Relaxed surfaces of AgHg3 (P-6m2)

Miller indices refer to the conventional cell with roughly a = 3.1 Å, c = 9.4 Å. A slab's termination, or an adsorbate's site, needn't be the most stable one. Unless it was free, the lattice is the bulk crystal's, which may come from another functional.

A (10-10) slab (6 Ag and 18 Hg atoms), relaxed in LDA with the first 8 atoms held:
24
Lattice="3.1379 0 0 0 9.2994 0 0 0 28.8935" pbc="T T F"
Ag 0 0 12.635
Hg 0 4.65 12.635
Hg 1.569 2.201 13.541
Hg 1.569 7.099 13.541
Ag 1.569 0 15.353
Hg 1.569 4.65 15.353
Hg 0 2.201 16.258
Hg 0 7.099 16.258
Hg 0 4.65 7.195
Hg 1.569 2.219 7.561
Hg 1.569 7.08 7.561
Ag 0 0 8.005
Hg 1.569 4.65 9.884
Ag 1.569 0 10.295
Hg 0 2.273 10.656
Hg 0 7.027 10.656
Ag 0 0 18.073
Hg 0 4.65 18.232
Hg 1.569 2.264 18.927
Hg 1.569 7.035 18.927
Ag 1.569 0 20.612
Hg 1.569 4.65 21.335
Hg 0 2.116 21.648
Hg 0 7.184 21.648

A (10-10) slab (12 Ag and 36 Hg atoms), relaxed in LDA with the first 24 atoms held:
48
Lattice="6.2759 0 0 0 9.2994 0 0 0 30.7052" pbc="T T F"
Ag 0 0 11.729
Ag 3.138 0 11.729
Hg 0 4.65 11.729
Hg 3.138 4.65 11.729
Hg 1.569 2.201 12.635
Hg 4.707 2.201 12.635
Hg 1.569 7.099 12.635
Hg 4.707 7.099 12.635
Ag 1.569 0 14.447
Ag 4.707 0 14.447
Hg 1.569 4.65 14.447
Hg 4.707 4.65 14.447
Hg 0 2.201 15.353
Hg 3.138 2.201 15.353
Hg 0 7.099 15.353
Hg 3.138 7.099 15.353
Ag 0 0 17.164
Ag 3.138 0 17.164
Hg 0 4.65 17.164
Hg 3.138 4.65 17.164
Hg 1.569 2.201 18.07
Hg 4.707 2.201 18.07
Hg 1.569 7.099 18.07
Hg 4.707 7.099 18.07
Hg 1.569 8.873 7.003
Hg 4.707 8.873 7.003
Hg 1.569 3.647 9.105
Hg 4.707 3.647 9.105
Hg 0 6.084 9.058
Hg 3.138 6.084 9.058
Hg 0 1.257 9.235
Hg 3.138 1.257 9.235
Ag 1.569 8.21 9.767
Ag 4.707 8.21 9.767
Hg 1.569 4.913 19.945
Hg 4.707 4.913 19.945
Ag 1.569 9.228 19.873
Ag 4.707 9.228 19.873
Hg 0 2.489 20.578
Hg 3.138 2.489 20.578
Hg 0 7.097 21.319
Hg 3.138 7.097 21.319
Ag 0 0.307 22.222
Ag 3.138 0.307 22.222
Hg 0 4.73 22.922
Hg 3.138 4.73 22.922
Hg 1.569 2.242 23.436
Hg 4.707 2.242 23.436

A (10-11) slab (6 Ag and 18 Hg atoms), relaxed in LDA with the first 8 atoms held:
24
Lattice="3.1379 0 0 1.569 9.6883 0 0 0 28.929" pbc="T T F"
Ag 1.569 8.164 12.417
Hg 3.138 5.797 12.669
Hg 3.138 2.939 13.721
Hg 1.569 0.334 13.904
Ag 3.138 7.402 15.025
Hg 1.569 5.035 15.277
Hg 1.569 2.176 16.33
Hg 1.569 9.26 16.512
Hg 3.14 8.074 7.361
Hg 3.154 5.246 7.631
Hg 1.578 2.806 7.961
Ag 3.144 0.551 8.32
Hg 1.579 6.48 9.984
Ag 3.144 8.845 10.193
Hg 1.585 3.76 10.862
Hg 3.146 1.29 11.184
Ag 1.567 6.602 17.656
Hg 3.131 4.24 18.006
Hg 3.143 8.65 18.999
Hg 3.185 1.562 19.076
Ag 3.131 6.059 20.188
Hg 1.56 3.806 20.967
Hg 1.57 8.029 21.598
Hg 1.643 0.983 21.732

A (10-12) slab (7 Ag and 21 Hg atoms), relaxed in LDA with the first 12 atoms held:
28
Lattice="3.1379 0 0 0 10.7712 0 0 0 28.9308" pbc="T T F"
Hg 1.569 9.472 11.892
Hg 0 4.3 12.018
Hg 0 1.272 12.346
Ag 1.569 6.657 12.346
Hg 0 8.101 14.239
Hg 1.569 2.929 14.364
Ag 0 5.286 14.692
Hg 1.569 10.672 14.692
Hg 1.569 6.729 16.585
Hg 0 1.558 16.71
Ag 1.569 3.915 17.038
Hg 0 9.301 17.038
Hg 0 5.452 6.686
Hg 1.569 3.044 6.934
Hg 0 8.129 7.336
Hg 0 0.878 8.031
Ag 1.569 9.677 9.094
Hg 1.569 5.458 9.458
Hg 1.569 2.582 10.037
Ag 0 7.692 10.255
Hg 0 5.484 18.943
Hg 1.569 0.177 19.025
Ag 0 2.691 19.342
Hg 1.569 8.057 19.531
Ag 1.569 1.529 21.411
Hg 1.569 4.315 21.426
Hg 0 6.962 21.944
Hg 0 9.959 21.877

A (20-21) slab (8 Ag and 24 Hg atoms), relaxed in LDA with the first 12 atoms held:
32
Lattice="3.1379 0 0 1.569 18.7963 0 0 0 25.026" pbc="T T F"
Hg 1.569 4.208 10.561
Hg 3.138 1.654 11.104
Ag 1.569 8.809 11.233
Hg 3.138 6.5 11.812
Hg 1.569 13.41 11.906
Hg 3.138 10.856 12.448
Ag 1.569 18.011 12.578
Hg 3.138 15.702 13.156
Hg 3.138 3.815 13.25
Hg 1.569 1.261 13.792
Ag 3.138 8.416 13.922
Hg 1.569 6.107 14.501
Hg 3.132 17.287 7.481
Hg 1.56 2.93 7.814
Hg 3.137 5.433 8.108
Hg 3.138 14.552 8.152
Ag 3.132 0.708 8.298
Hg 1.575 7.823 8.586
Hg 1.568 12.286 9.09
Ag 3.139 10.05 9.365
Ag 3.135 18.238 10.244
Hg 1.566 15.894 10.408
Hg 3.145 13.216 14.695
Hg 1.572 10.663 15.013
Ag 3.139 17.633 15.222
Hg 1.581 3.5 16.298
Hg 1.57 15.531 16.258
Hg 3.14 0.908 16.446
Ag 1.573 8.228 16.444
Hg 3.145 5.981 17.215
Hg 1.584 12.887 17.488
Hg 3.143 10.273 17.701
